Relaxed crystal structures

Nb32AsN24 (P4/mmm), no spin, relaxed in r2SCAN:
{"group": "P4/mmm", "cell": {"a": 8.812, "c": 8.794}, "sites": [["As", "1a", 0, 0, 0], ["Nb", "4l", 0.2839, 0, 0], ["Nb", "4n", 0.2487, 0.5, 0], ["Nb", "4m", 0.2534, 0, 0.5], ["Nb", "4o", 0.2501, 0.5, 0.5], ["Nb", "2g", 0, 0, 0.2769], ["Nb", "2h", 0.5, 0.5, 0.2578], ["Nb", "4i", 0, 0.5, 0.2442], ["Nb", "8r", 0.25, 0.25, 0.2585], ["N", "1b", 0, 0, 0.5], ["N", "1d", 0.5, 0.5, 0.5], ["N", "2e", 0, 0.5, 0.5], ["N", "4j", 0.2518, 0.2518, 0], ["N", "8s", 0.2501, 0, 0.2498], ["N", "8t", 0.2509, 0.5, 0.2493]]}
